Relaxed structures from a DFT study of Hf(OEt)4 adsorbed on W(110), with half a layer of O in threefold hollows (2×1)

They can include metastable forms and reference structures, such as a clean host or a free molecule. Learned potentials proposed many of the starting structures, and made any amorphous part.

A slab (C8H20HfO16W96), relaxed in r2SCAN+rVV10 with the first 48 atoms held:
141
Lattice="13.7798 0 0 -3.9889 12.308 0 0 0 32" pbc="T T F"
W 4.714 0.513 5
W 11.604 0.513 5
W 0.363 1.538 5
W 7.253 1.538 5
W 2.901 2.564 5
W 9.791 2.564 5
W 5.439 3.59 5
W 12.329 3.59 5
W 1.088 4.615 5
W 7.978 4.615 5
W 3.626 5.641 5
W 10.516 5.641 5
W -0.725 6.667 5
W 6.165 6.667 5
W 1.813 7.692 5
W 8.703 7.692 5
W -2.538 8.718 5
W 4.351 8.718 5
W 0 9.744 5
W 6.89 9.744 5
W 2.538 10.77 5
W 9.428 10.77 5
W -1.813 11.795 5
W 5.077 11.795 5
W 0 0 7.235
W 6.89 0 7.235
W 2.538 1.026 7.235
W 9.428 1.026 7.235
W 5.077 2.051 7.235
W 11.967 2.051 7.235
W 0.725 3.077 7.235
W 7.615 3.077 7.235
W 3.264 4.103 7.235
W 10.154 4.103 7.235
W -1.088 5.128 7.235
W 5.802 5.128 7.235
W 1.45 6.154 7.235
W 8.34 6.154 7.235
W 3.989 7.18 7.235
W 10.879 7.18 7.235
W -0.363 8.205 7.235
W 6.527 8.205 7.235
W 2.176 9.231 7.235
W 9.066 9.231 7.235
W -2.176 10.257 7.235
W 4.714 10.257 7.235
W 0.363 11.282 7.235
W 7.253 11.282 7.235
W 4.7 0.533 9.433
W 2.525 10.772 9.445
W 11.59 0.51 9.455
W 0.351 1.541 9.498
W 7.244 1.547 9.489
W 2.881 2.575 9.453
W 9.775 2.565 9.456
W 5.423 3.6 9.495
W 12.318 3.592 9.495
W 1.068 4.616 9.455
W 7.958 4.618 9.456
W 3.606 5.648 9.496
W 10.508 5.643 9.495
W -0.738 6.682 9.482
W 6.142 6.669 9.457
W 1.78 7.708 9.513
W 8.692 7.696 9.49
W -2.532 8.725 9.488
W 4.332 8.718 9.454
W 6.877 9.747 9.494
W -0.027 9.755 9.531
W 9.426 10.768 9.466
W -1.821 11.805 9.508
W 5.065 11.799 9.493
W 6.787 0.068 11.637
W 4.967 2.109 11.645
W 8.204 6.178 11.65
W 0.421 11.314 11.639
W 13.668 0.043 11.651
W 2.572 1.007 11.697
W 9.464 1.007 11.709
W 11.85 2.083 11.661
W 0.761 3.049 11.713
W 7.642 3.061 11.707
W 3.147 4.144 11.664
W 10.03 4.128 11.659
W -1.062 5.084 11.702
W 5.82 5.113 11.709
W 1.343 6.168 11.653
W 10.881 7.123 11.693
W 4.006 7.166 11.711
W 6.389 8.236 11.657
W 2.21 9.224 11.702
W 9.056 9.179 11.672
W 4.584 10.301 11.656
W 7.279 11.259 11.698
W -2.335 10.246 11.78
W -0.502 8.153 11.877
O 9.252 7.468 12.845
O 7.42 9.535 12.844
O 5.623 11.59 12.849
O 0.929 1.337 12.859
O 7.811 1.347 12.857
O -0.901 3.371 12.857
O 5.983 3.394 12.856
O 4.16 5.444 12.86
O 11.054 5.413 12.854
O 2.356 7.492 12.859
O -1.103 11.662 12.931
O 0.729 9.771 12.966
O -0.549 7.961 13.934
O -2.696 10.09 13.949
H 5.37 0.577 14.25
H -0.858 5.94 14.238
H 9.181 9.349 14.346
H 9 11.842 14.325
Hf -0.713 10.068 14.545
C -0.687 6.841 14.831
C 9.945 9.96 14.828
H 3.113 1.485 14.883
H 1.432 6.509 15.039
C 9.403 11.316 15.2
C 4.953 0.424 15.264
O 0.368 11.467 15.334
H -1.573 7.013 15.447
H 4.435 2.507 15.472
C 3.961 1.528 15.572
H -3.6 11.946 15.64
C 0.56 6.689 15.669
H 10.291 9.42 15.711
H 8.586 11.207 15.917
H 5.802 0.46 15.957
H 0.438 5.842 16.348
H 0.738 7.584 16.267
O -1.156 9.398 16.309
H 3.579 1.424 16.591
C -0.89 9.694 17.659
H 0.008 10.322 17.719
H -2.252 11.356 17.796
H -0.681 8.756 18.189
H -2.968 9.797 18.24
C -2.064 10.406 18.301
H -1.86 10.612 19.353

A slab (C8H20HfO16W96), relaxed in r2SCAN+rVV10 with the first 48 atoms held:
141
Lattice="13.7798 0 0 -3.9889 12.308 0 0 0 32" pbc="T T F"
W 4.714 0.513 5
W 11.604 0.513 5
W 0.363 1.538 5
W 7.253 1.538 5
W 2.901 2.564 5
W 9.791 2.564 5
W 5.439 3.59 5
W 12.329 3.59 5
W 1.088 4.615 5
W 7.978 4.615 5
W 3.626 5.641 5
W 10.516 5.641 5
W -0.725 6.667 5
W 6.165 6.667 5
W 1.813 7.692 5
W 8.703 7.692 5
W -2.538 8.718 5
W 4.351 8.718 5
W 0 9.744 5
W 6.89 9.744 5
W 2.538 10.77 5
W 9.428 10.77 5
W -1.813 11.795 5
W 5.077 11.795 5
W 0 0 7.235
W 6.89 0 7.235
W 2.538 1.026 7.235
W 9.428 1.026 7.235
W 5.077 2.051 7.235
W 11.967 2.051 7.235
W 0.725 3.077 7.235
W 7.615 3.077 7.235
W 3.264 4.103 7.235
W 10.154 4.103 7.235
W -1.088 5.128 7.235
W 5.802 5.128 7.235
W 1.45 6.154 7.235
W 8.34 6.154 7.235
W 3.989 7.18 7.235
W 10.879 7.18 7.235
W -0.363 8.205 7.235
W 6.527 8.205 7.235
W 2.176 9.231 7.235
W 9.066 9.231 7.235
W -2.176 10.257 7.235
W 4.714 10.257 7.235
W 0.363 11.282 7.235
W 7.253 11.282 7.235
W 9.777 2.567 9.45
W 7.963 4.635 9.438
W 4.718 0.519 9.48
W 11.586 0.513 9.456
W 0.353 1.542 9.497
W 7.227 1.552 9.523
W 2.896 2.563 9.462
W 5.433 3.602 9.504
W 12.317 3.593 9.495
W 1.071 4.614 9.453
W 3.613 5.646 9.494
W 10.506 5.648 9.493
W -0.743 6.668 9.457
W 6.146 6.676 9.454
W 1.801 7.696 9.494
W 8.687 7.703 9.496
W -2.559 8.722 9.457
W 4.334 8.718 9.454
W -0.009 9.746 9.494
W 6.871 9.751 9.497
W 2.525 10.783 9.477
W 9.408 10.774 9.46
W -1.822 11.8 9.496
W 5.045 11.811 9.514
W 3.145 4.158 11.637
W 10.046 4.163 11.648
W 8.227 6.208 11.649
W 13.648 0.037 11.663
W 2.545 0.982 11.69
W 9.456 1.012 11.708
W 4.934 2.059 11.745
W 11.838 2.093 11.659
W 0.75 3.056 11.698
W 7.667 3.097 11.652
W -1.055 5.109 11.71
W 5.833 5.098 11.701
W 1.33 6.187 11.662
W 4.026 7.152 11.709
W 10.905 7.162 11.709
W -0.487 8.232 11.659
W 6.413 8.243 11.664
W 2.204 9.186 11.697
W 9.086 9.216 11.711
W -2.309 10.28 11.656
W 4.612 10.265 11.652
W 0.363 11.22 11.69
W 7.273 11.27 11.713
W 2.757 12.262 11.838
O -1.263 11.58 12.847
O 0.906 1.333 12.85
O -0.904 3.384 12.851
O 6.146 3.436 12.946
O 4.187 5.438 12.855
O 11.072 5.451 12.86
O 2.363 7.472 12.855
O 9.25 7.498 12.856
O 0.547 9.521 12.854
O 7.425 9.546 12.858
O 5.618 11.586 12.861
O 7.944 1.53 12.953
O 4.381 1.873 13.849
O 2.732 11.971 13.909
H 2.629 2.951 14.035
H 9.096 3.698 14.233
H 2.715 9.924 14.152
Hf 6.387 1.681 14.517
H 7.34 5.445 14.618
C 3.405 2.524 14.689
C 2.691 10.825 14.777
H 4.462 4.393 14.945
H 4.812 10.798 15.143
C 8.631 3.832 15.234
H 8.927 5.969 15.204
H 2.93 1.744 15.292
H 1.739 10.835 15.312
O 7.608 2.895 15.409
C 8.12 5.251 15.362
C 3.996 3.617 15.553
C 3.88 10.833 15.708
H 9.425 3.64 15.967
H 3.196 4.082 16.134
O 5.736 0.954 16.172
H 4.727 3.22 16.261
H 3.881 11.731 16.329
H 7.688 5.415 16.352
H 3.834 9.962 16.365
C 5.649 0.725 17.55
H 1.809 11.962 17.742
H 4.631 0.968 17.881
H 7.679 1.297 18.018
H 6.513 2.61 18.151
C 6.662 1.544 18.328
H 6.564 1.347 19.397

A slab (C8H20HfO16W96), relaxed in r2SCAN+rVV10 with the first 48 atoms held:
141
Lattice="13.7798 0 0 -3.9889 12.308 0 0 0 32" pbc="T T F"
W 4.714 0.513 5
W 11.604 0.513 5
W 0.363 1.538 5
W 7.253 1.538 5
W 2.901 2.564 5
W 9.791 2.564 5
W 5.439 3.59 5
W 12.329 3.59 5
W 1.088 4.615 5
W 7.978 4.615 5
W 3.626 5.641 5
W 10.516 5.641 5
W -0.725 6.667 5
W 6.165 6.667 5
W 1.813 7.692 5
W 8.703 7.692 5
W -2.538 8.718 5
W 4.351 8.718 5
W 0 9.744 5
W 6.89 9.744 5
W 2.538 10.77 5
W 9.428 10.77 5
W -1.813 11.795 5
W 5.077 11.795 5
W 0 0 7.235
W 6.89 0 7.235
W 2.538 1.026 7.235
W 9.428 1.026 7.235
W 5.077 2.051 7.235
W 11.967 2.051 7.235
W 0.725 3.077 7.235
W 7.615 3.077 7.235
W 3.264 4.103 7.235
W 10.154 4.103 7.235
W -1.088 5.128 7.235
W 5.802 5.128 7.235
W 1.45 6.154 7.235
W 8.34 6.154 7.235
W 3.989 7.18 7.235
W 10.879 7.18 7.235
W -0.363 8.205 7.235
W 6.527 8.205 7.235
W 2.176 9.231 7.235
W 9.066 9.231 7.235
W -2.176 10.257 7.235
W 4.714 10.257 7.235
W 0.363 11.282 7.235
W 7.253 11.282 7.235
W 6.146 6.682 9.442
W 2.516 10.764 9.448
W 4.7 0.524 9.476
W 11.581 0.52 9.458
W 0.35 1.544 9.496
W 7.222 1.552 9.515
W 2.906 2.564 9.473
W 9.766 2.566 9.463
W 5.437 3.592 9.525
W 12.312 3.593 9.505
W 1.075 4.612 9.458
W 7.961 4.622 9.46
W 3.617 5.645 9.497
W 10.507 5.648 9.496
W -0.737 6.663 9.458
W 1.803 7.691 9.498
W 8.688 7.704 9.487
W -2.558 8.72 9.45
W 4.334 8.725 9.458
W -0.013 9.743 9.489
W 6.871 9.757 9.497
W 9.407 10.773 9.455
W -1.825 11.8 9.491
W 5.058 11.807 9.502
W 8.222 6.244 11.627
W -2.303 10.285 11.65
W 2.774 12.3 11.629
W 13.646 0.034 11.656
W 2.554 0.98 11.699
W 9.435 1.014 11.71
W 11.844 2.088 11.669
W 0.763 3.051 11.708
W 3.164 4.127 11.652
W 10.069 4.148 11.655
W -1.039 5.106 11.71
W 5.835 5.143 11.69
W 1.344 6.182 11.664
W 4.016 7.164 11.705
W 10.915 7.163 11.702
W -0.48 8.236 11.654
W 6.412 8.258 11.659
W 2.201 9.2 11.709
W 9.089 9.226 11.702
W 4.589 10.298 11.666
W 0.375 11.228 11.685
W 7.269 11.274 11.711
W 7.689 3.167 11.756
W 4.943 1.984 11.857
O 0.906 1.323 12.85
O 4.189 5.451 12.849
O 9.271 7.519 12.849
O -1.286 11.566 12.845
O 7.767 1.321 12.905
O -0.897 3.379 12.858
O 6.029 3.514 12.923
O 11.097 5.452 12.86
O 2.36 7.487 12.858
O 0.546 9.528 12.858
O 7.429 9.555 12.856
O 5.616 11.604 12.861
O 5.194 1.478 13.947
O 8.477 3.559 13.911
H 9.25 5.488 14.081
H 0.456 11.881 14.32
H 2.586 1.272 14.658
Hf 6.914 2.411 14.713
C 8.711 4.765 14.692
C 4.601 0.515 14.85
H 10.25 1.045 14.938
H 7.753 5.208 14.973
H 5.699 6.136 14.988
H 4.472 11.611 15.202
C 3.316 1.043 15.435
H 4.138 4.256 15.4
H 5.334 0.319 15.642
H 10.495 3.985 15.597
C 10.088 0.531 15.889
O 7.746 1.113 15.851
O 6.007 3.591 15.925
C 9.542 4.42 15.905
H 6.792 11.996 15.939
C 8.657 0.043 15.987
H 3.503 1.946 16.019
C 5.348 5.925 16.001
H 2.877 0.288 16.091
C 4.927 4.476 16.132
H 4.496 6.579 16.196
H 9.741 5.326 16.481
H 9.026 3.71 16.557
H 10.319 1.224 16.7
H 6.142 6.166 16.71
H 4.493 11.869 16.955
H 4.519 4.291 17.133

A slab (C8H20HfO16W96), relaxed in r2SCAN+rVV10 with the first 48 atoms held:
141
Lattice="13.7798 0 0 -3.9889 12.308 0 0 0 32" pbc="T T F"
W 4.714 0.513 5
W 11.604 0.513 5
W 0.363 1.538 5
W 7.253 1.538 5
W 2.901 2.564 5
W 9.791 2.564 5
W 5.439 3.59 5
W 12.329 3.59 5
W 1.088 4.615 5
W 7.978 4.615 5
W 3.626 5.641 5
W 10.516 5.641 5
W -0.725 6.667 5
W 6.165 6.667 5
W 1.813 7.692 5
W 8.703 7.692 5
W -2.538 8.718 5
W 4.351 8.718 5
W 0 9.744 5
W 6.89 9.744 5
W 2.538 10.77 5
W 9.428 10.77 5
W -1.813 11.795 5
W 5.077 11.795 5
W 0 0 7.235
W 6.89 0 7.235
W 2.538 1.026 7.235
W 9.428 1.026 7.235
W 5.077 2.051 7.235
W 11.967 2.051 7.235
W 0.725 3.077 7.235
W 7.615 3.077 7.235
W 3.264 4.103 7.235
W 10.154 4.103 7.235
W -1.088 5.128 7.235
W 5.802 5.128 7.235
W 1.45 6.154 7.235
W 8.34 6.154 7.235
W 3.989 7.18 7.235
W 10.879 7.18 7.235
W -0.363 8.205 7.235
W 6.527 8.205 7.235
W 2.176 9.231 7.235
W 9.066 9.231 7.235
W -2.176 10.257 7.235
W 4.714 10.257 7.235
W 0.363 11.282 7.235
W 7.253 11.282 7.235
W 6.152 6.668 9.449
W 4.703 0.512 9.469
W 11.582 0.517 9.457
W 0.345 1.543 9.497
W 7.247 1.547 9.508
W 2.878 2.567 9.45
W 9.771 2.575 9.453
W 5.429 3.598 9.488
W 12.314 3.596 9.495
W 1.067 4.615 9.461
W 7.963 4.624 9.453
W 3.614 5.642 9.493
W 10.503 5.651 9.499
W -0.749 6.671 9.465
W 1.796 7.679 9.461
W 8.691 7.701 9.498
W -2.551 8.724 9.463
W 4.34 8.733 9.469
W -0.016 9.742 9.493
W 6.867 9.756 9.505
W 2.534 10.78 9.474
W 9.414 10.772 9.46
W -1.817 11.799 9.502
W 5.054 11.807 9.527
W 4.941 2.131 11.616
W 1.324 6.205 11.646
W 6.419 8.223 11.642
W 2.159 9.154 11.605
W 6.783 0.005 11.737
W 13.648 0.045 11.658
W 2.548 1.017 11.699
W 9.45 0.997 11.708
W 11.846 2.097 11.651
W 7.647 3.043 11.706
W 0.751 3.059 11.712
W 3.146 4.145 11.666
W 10.039 4.146 11.661
W -1.061 5.111 11.711
W 5.846 5.11 11.701
W 8.239 6.195 11.66
W 4.019 7.139 11.683
W 10.916 7.168 11.716
W -0.481 8.267 11.67
W 9.105 9.221 11.708
W -2.281 10.309 11.673
W 7.267 11.261 11.706
W 0.382 11.298 11.751
W 4.552 10.223 11.867
O 6 3.399 12.843
O 7.452 9.533 12.847
O 0.903 1.34 12.858
O 7.83 1.366 12.896
O -0.906 3.39 12.853
O 4.187 5.427 12.851
O 11.067 5.448 12.862
O 2.415 7.485 12.853
O 9.248 7.496 12.856
O -1.292 11.624 12.879
O 5.702 11.679 12.908
O 0.659 9.535 12.958
O 1.549 11.936 13.56
H 4.508 1.4 13.868
O 4.36 9.614 13.964
H 6.105 7.507 14.258
Hf 2.429 10.117 14.444
C 5.077 0.666 14.47
H 0.313 7.476 14.661
H 6.25 9.971 14.716
H 5.964 1.167 14.859
H 2.417 6.182 15.047
C 5.361 9.408 14.993
H -0.683 11.928 15.102
C 5.649 7.937 15.158
H 8.377 1.251 15.274
H 4.734 7.379 15.37
C 4.168 0.12 15.543
O 1.694 8.726 15.532
C 0.875 7.581 15.601
H 9.517 0.022 15.815
O 3.051 11.28 15.818
H 1.044 5.459 15.904
C 1.697 6.334 15.854
H 4.96 9.826 15.92
H 6.354 7.788 15.978
C 8.714 0.684 16.143
H 3.804 0.954 16.149
H 0.706 11.741 16.208
H 0.144 7.728 16.404
C 3.583 12.192 16.741
H 2.239 6.417 16.797
H 9.115 1.378 16.884
H 6.769 0.556 17.075
H 3.92 11.636 17.624

A slab (C8H20HfO16W96), relaxed in r2SCAN+rVV10 with the first 48 atoms held:
141
Lattice="13.7798 0 0 -3.9889 12.308 0 0 0 32" pbc="T T F"
W 4.714 0.513 5
W 11.604 0.513 5
W 0.363 1.538 5
W 7.253 1.538 5
W 2.901 2.564 5
W 9.791 2.564 5
W 5.439 3.59 5
W 12.329 3.59 5
W 1.088 4.615 5
W 7.978 4.615 5
W 3.626 5.641 5
W 10.516 5.641 5
W -0.725 6.667 5
W 6.165 6.667 5
W 1.813 7.692 5
W 8.703 7.692 5
W -2.538 8.718 5
W 4.351 8.718 5
W 0 9.744 5
W 6.89 9.744 5
W 2.538 10.77 5
W 9.428 10.77 5
W -1.813 11.795 5
W 5.077 11.795 5
W 0 0 7.235
W 6.89 0 7.235
W 2.538 1.026 7.235
W 9.428 1.026 7.235
W 5.077 2.051 7.235
W 11.967 2.051 7.235
W 0.725 3.077 7.235
W 7.615 3.077 7.235
W 3.264 4.103 7.235
W 10.154 4.103 7.235
W -1.088 5.128 7.235
W 5.802 5.128 7.235
W 1.45 6.154 7.235
W 8.34 6.154 7.235
W 3.989 7.18 7.235
W 10.879 7.18 7.235
W -0.363 8.205 7.235
W 6.527 8.205 7.235
W 2.176 9.231 7.235
W 9.066 9.231 7.235
W -2.176 10.257 7.235
W 4.714 10.257 7.235
W 0.363 11.282 7.235
W 7.253 11.282 7.235
W 4.698 0.529 9.444
W 1.078 4.589 9.439
W 11.589 0.51 9.459
W 0.352 1.531 9.501
W 7.243 1.549 9.495
W 2.881 2.571 9.473
W 9.774 2.57 9.461
W 5.412 3.606 9.507
W 12.322 3.587 9.493
W 7.959 4.618 9.459
W 3.615 5.65 9.507
W 10.508 5.646 9.496
W -0.747 6.684 9.459
W 6.143 6.677 9.462
W 1.801 7.733 9.455
W 8.694 7.701 9.496
W -2.53 8.72 9.48
W 4.335 8.726 9.458
W 6.877 9.748 9.504
W -0.008 9.756 9.513
W 2.523 10.782 9.458
W 9.411 10.767 9.456
W -1.821 11.799 9.498
W 5.065 11.8 9.499
W 1.322 6.219 11.488
W 4.956 2.099 11.649
W 6.781 0.048 11.654
W 13.666 0.039 11.661
W 2.563 0.994 11.701
W 9.461 1.006 11.713
W 11.856 2.095 11.655
W 7.642 3.061 11.711
W 10.036 4.144 11.663
W -1.061 5.1 11.69
W 5.816 5.115 11.714
W 8.208 6.194 11.653
W 3.988 7.146 11.731
W 10.901 7.144 11.703
W 6.399 8.249 11.671
W 2.188 9.186 11.7
W 9.097 9.209 11.707
W -2.283 10.289 11.658
W 4.584 10.283 11.67
W 0.408 11.272 11.69
W 7.283 11.256 11.715
W 0.765 3.063 11.762
W 3.152 4.136 11.762
W -0.462 8.174 11.9
O 9.258 7.482 12.848
O -1.248 11.592 12.847
O 0.922 1.304 12.879
O 7.8 1.343 12.854
O -0.923 3.371 12.864
O 5.989 3.388 12.861
O 11.081 5.436 12.861
O 4.215 5.47 12.917
O 2.328 7.385 12.931
O 7.438 9.535 12.861
O 0.634 9.698 12.896
O 5.621 11.589 12.854
O 1.94 4.036 13.638
O -0.323 7.59 13.945
H 3.069 2.383 14.177
Hf 0.964 5.951 14.356
H -2.607 9.106 14.42
C 2.63 3.255 14.675
H 3.45 3.881 15.04
H 4.108 7.065 15.014
H 2.613 9.078 14.998
H -0.203 9.376 14.981
C -0.681 8.401 15.094
H 12.062 2.806 15.241
H 11.332 5.196 15.215
C -2.177 8.525 15.242
H 11.12 7.547 15.252
H 0.849 2.276 15.361
O -0.416 5.144 15.37
O 2.242 6.504 15.672
C 1.703 2.81 15.776
C 3.422 7.269 15.845
C 12.098 4.847 15.915
C 3.104 8.748 15.917
H -0.251 7.911 15.975
H 4.021 9.328 16.041
C 11.931 3.364 16.169
H -2.413 9.044 16.174
H 2.253 2.13 16.432
H 1.344 3.646 16.375
H 10.926 3.169 16.551
H 3.909 6.934 16.768
H 2.442 8.961 16.759
H 12.653 3.003 16.902
H 11.988 5.41 16.851

The free adsorbate (C8H20HfO4), relaxed in r2SCAN+rVV10:
33
C8H20HfO4
Hf 0.18 -0.532 -0.495
C 2.165 -3.962 -0.3
C 1.522 -3.365 -1.537
O 0.9 -2.147 -1.25
H 2.648 -4.913 -0.537
H 2.918 -3.283 0.104
H 1.414 -4.139 0.472
H 2.278 -3.206 -2.315
H 0.777 -4.059 -1.946
C -0.92 0.614 2.972
C 0.351 -0.18 2.746
O 0.551 -0.446 1.386
H -1.783 0.066 2.589
H -0.865 1.574 2.454
H -1.075 0.806 4.036
H 0.307 -1.13 3.292
H 1.217 0.373 3.13
C 1.272 3.117 -0.226
C 1.473 2.299 -1.487
O 0.962 1.005 -1.343
H 0.208 3.205 0.003
H 1.767 2.637 0.621
H 1.683 4.122 -0.343
H 2.541 2.238 -1.732
H 0.975 2.785 -2.335
C -2.938 1.589 -1.011
C -2.988 0.073 -0.992
O -1.726 -0.477 -0.742
H -2.598 1.969 -0.046
H -2.245 1.935 -1.781
H -3.924 2.008 -1.218
H -3.685 -0.272 -0.217
H -3.36 -0.306 -1.952

A slab (C8H20HfO16W96), relaxed in rev-vdW-DF2 with the first 48 atoms held:
141
Lattice="13.8253 0 0 -4.0021 12.3486 0 0 0 32.1056" pbc="T T F"
W 4.73 0.515 5.017
W 11.642 0.515 5.017
W 0.364 1.543 5.017
W 7.277 1.543 5.017
W 2.911 2.573 5.017
W 9.823 2.573 5.017
W 5.457 3.602 5.017
W 12.37 3.602 5.017
W 1.092 4.63 5.017
W 8.004 4.63 5.017
W 3.638 5.66 5.017
W 10.551 5.66 5.017
W -0.727 6.689 5.017
W 6.185 6.689 5.017
W 1.819 7.717 5.017
W 8.732 7.717 5.017
W -2.546 8.747 5.017
W 4.365 8.747 5.017
W 0 9.776 5.017
W 6.913 9.776 5.017
W 2.546 10.806 5.017
W 9.459 10.806 5.017
W -1.819 11.834 5.017
W 5.094 11.834 5.017
W 0 0 7.259
W 6.913 0 7.259
W 2.546 1.029 7.259
W 9.459 1.029 7.259
W 5.094 2.058 7.259
W 12.007 2.058 7.259
W 0.727 3.087 7.259
W 7.64 3.087 7.259
W 3.275 4.117 7.259
W 10.188 4.117 7.259
W -1.092 5.145 7.259
W 5.821 5.145 7.259
W 1.455 6.174 7.259
W 8.367 6.174 7.259
W 4.002 7.204 7.259
W 10.915 7.204 7.259
W -0.364 8.232 7.259
W 6.548 8.232 7.259
W 2.183 9.262 7.259
W 9.096 9.262 7.259
W -2.183 10.291 7.259
W 4.73 10.291 7.259
W 0.364 11.319 7.259
W 7.277 11.319 7.259
W 4.713 0.537 9.461
W 11.628 0.512 9.484
W 0.351 1.546 9.527
W 7.267 1.552 9.518
W 2.889 2.585 9.482
W 9.806 2.574 9.485
W 5.44 3.612 9.525
W 12.357 3.603 9.524
W 1.069 4.632 9.484
W 7.983 4.633 9.485
W 3.616 5.667 9.527
W 10.542 5.661 9.524
W -0.743 6.707 9.512
W 6.161 6.692 9.485
W 1.784 7.734 9.542
W 8.72 7.719 9.518
W 4.344 8.747 9.483
W -2.54 8.755 9.519
W 6.898 9.778 9.523
W 2.531 10.808 9.474
W 9.457 10.804 9.495
W -1.829 11.841 9.538
W 5.081 11.836 9.522
W -0.03 9.784 9.564
W 13.707 0.047 11.688
W 6.804 0.074 11.671
W 2.572 1.014 11.729
W 9.489 1.011 11.742
W 4.975 2.119 11.684
W 11.883 2.092 11.698
W 0.755 3.062 11.745
W 7.66 3.072 11.739
W 10.056 4.144 11.696
W 3.149 4.163 11.702
W -1.074 5.102 11.736
W 5.832 5.131 11.742
W 1.338 6.193 11.688
W 8.224 6.202 11.686
W 10.911 7.148 11.728
W 4.011 7.19 11.744
W 6.403 8.267 11.694
W 9.081 9.207 11.702
W 2.209 9.256 11.737
W 4.592 10.339 11.694
W 7.298 11.298 11.731
W 0.417 11.356 11.67
W -2.345 10.279 11.828
W -0.513 8.181 11.929
O 0.931 1.346 12.904
O 7.836 1.355 12.902
O -0.905 3.387 12.904
O 6.004 3.413 12.9
O 11.087 5.432 12.9
O 4.174 5.466 12.905
O 2.366 7.522 12.905
O 9.28 7.494 12.891
O 7.445 9.569 12.887
O 5.643 11.63 12.894
O 0.736 9.82 13.016
O -1.113 11.714 12.968
O -0.544 7.996 13.987
O -2.695 10.14 14.014
H 5.113 0.816 14.291
H -0.894 5.97 14.294
H 9.227 9.364 14.399
H 9.038 11.874 14.429
Hf -0.703 10.132 14.606
C -0.69 6.872 14.889
C 9.99 9.977 14.898
H 2.824 1.465 15.128
H 1.437 6.49 15.069
C 4.79 0.571 15.33
C 9.432 11.323 15.302
O 0.331 11.589 15.371
H -1.569 7.065 15.524
H 4.088 2.584 15.707
C 0.568 6.689 15.713
C 3.714 1.55 15.771
H 10.346 9.414 15.775
H -3.624 11.95 15.778
H 5.69 0.663 15.964
H 8.599 11.185 16.008
H 0.778 7.582 16.318
H 0.433 5.835 16.394
O -1.102 9.45 16.386
H 3.412 1.351 16.811
C -0.835 9.756 17.74
H 0.001 10.479 17.788
H -2.37 11.272 17.947
H -0.512 8.831 18.253
H -2.905 9.626 18.384
C -2.063 10.332 18.429
H -1.845 10.543 19.486

A slab (C8H20HfO16W96), relaxed in vdW-DF2 with the first 48 atoms held:
141
Lattice="14.1464 0 0 -4.095 12.6354 0 0 0 32.8512" pbc="T T F"
W 4.839 0.527 5.133
W 11.913 0.527 5.133
W 0.373 1.579 5.133
W 7.446 1.579 5.133
W 2.978 2.632 5.133
W 10.051 2.632 5.133
W 5.584 3.686 5.133
W 12.657 3.686 5.133
W 1.117 4.738 5.133
W 8.19 4.738 5.133
W 3.722 5.791 5.133
W 10.796 5.791 5.133
W -0.744 6.844 5.133
W 6.329 6.844 5.133
W 1.861 7.897 5.133
W 8.934 7.897 5.133
W -2.606 8.95 5.133
W 4.467 8.95 5.133
W 0 10.003 5.133
W 7.073 10.003 5.133
W 2.605 11.056 5.133
W 9.679 11.056 5.133
W -1.861 12.109 5.133
W 5.212 12.109 5.133
W 0 0 7.427
W 7.073 0 7.427
W 2.606 1.053 7.427
W 9.679 1.053 7.427
W 5.212 2.106 7.427
W 12.285 2.106 7.427
W 0.744 3.159 7.427
W 7.818 3.159 7.427
W 3.351 4.212 7.427
W 10.424 4.212 7.427
W -1.117 5.264 7.427
W 5.956 5.264 7.427
W 1.489 6.318 7.427
W 8.562 6.318 7.427
W 4.095 7.371 7.427
W 11.168 7.371 7.427
W -0.373 8.423 7.427
W 6.701 8.423 7.427
W 2.234 9.476 7.427
W 9.307 9.476 7.427
W -2.234 10.53 7.427
W 4.839 10.53 7.427
W 0.373 11.582 7.427
W 7.446 11.582 7.427
W 11.898 0.522 9.707
W 4.824 0.551 9.679
W 7.438 1.59 9.742
W 2.956 2.646 9.701
W 10.034 2.633 9.706
W 5.568 3.699 9.748
W 12.647 3.685 9.747
W 1.095 4.739 9.705
W 8.168 4.741 9.707
W 10.789 5.793 9.747
W 6.303 6.849 9.708
W -0.759 6.862 9.731
W 8.923 7.9 9.741
W -2.595 8.961 9.746
W 4.443 8.951 9.708
W 7.059 10.005 9.75
W 2.591 11.06 9.696
W 9.677 11.055 9.716
W 5.201 12.112 9.747
W 0.363 1.581 9.753
W 3.701 5.801 9.751
W 1.824 7.917 9.77
W -0.026 10.012 9.8
W -1.868 12.115 9.765
W 6.958 0.079 11.941
W 0.451 11.626 11.944
W 14.023 0.034 11.963
W 2.654 1.041 12.001
W 9.731 1.032 12.021
W 12.152 2.131 11.972
W 5.084 2.172 11.951
W 0.795 3.128 12.023
W 7.858 3.144 12.018
W 10.281 4.232 11.968
W 3.213 4.256 11.976
W -1.082 5.208 12.006
W 5.985 5.252 12.018
W 1.356 6.332 11.957
W 8.405 6.342 11.957
W 11.185 7.306 12
W 4.117 7.359 12.023
W 6.544 8.456 11.972
W 9.311 9.418 11.976
W 2.273 9.479 12.029
W 4.685 10.575 11.969
W 7.49 11.557 12.013
W -2.414 10.513 12.099
W -0.542 8.332 12.239
O 0.96 1.361 13.184
O 8.026 1.38 13.182
O -0.918 3.454 13.182
O 6.15 3.484 13.179
O 11.352 5.537 13.178
O 4.275 5.585 13.185
O 2.425 7.692 13.187
O 9.509 7.654 13.167
O 7.637 9.78 13.172
O 5.781 11.888 13.173
O -1.132 11.978 13.23
O 0.772 10.091 13.352
O -0.569 8.207 14.32
O -2.653 10.378 14.437
H -1.17 6.236 14.716
H 9.621 9.507 14.807
H 5.033 1.133 14.87
Hf -0.633 10.431 15.001
H 9.367 12.005 15.055
H 1.286 6.408 15.271
C -0.782 7.089 15.267
C 10.363 10.093 15.345
H 2.613 1.484 15.516
O 0.237 12.028 15.741
C 4.648 0.785 15.839
C 9.765 11.395 15.87
C 0.523 6.737 15.979
H -1.541 7.416 15.977
C 3.42 1.608 16.244
H 10.751 9.479 16.161
H 3.679 2.67 16.295
H -3.632 11.986 16.404
H 0.909 7.594 16.533
H 5.455 0.907 16.569
H 8.944 11.171 16.557
H 0.332 5.923 16.685
O -0.844 9.659 16.807
H 3.054 1.292 17.224
C -0.575 10.01 18.175
H 0.188 10.797 18.195
H -2.235 11.39 18.41
H -0.168 9.125 18.677
H -2.621 9.715 18.848
C -1.847 10.485 18.883
H -1.633 10.711 19.931
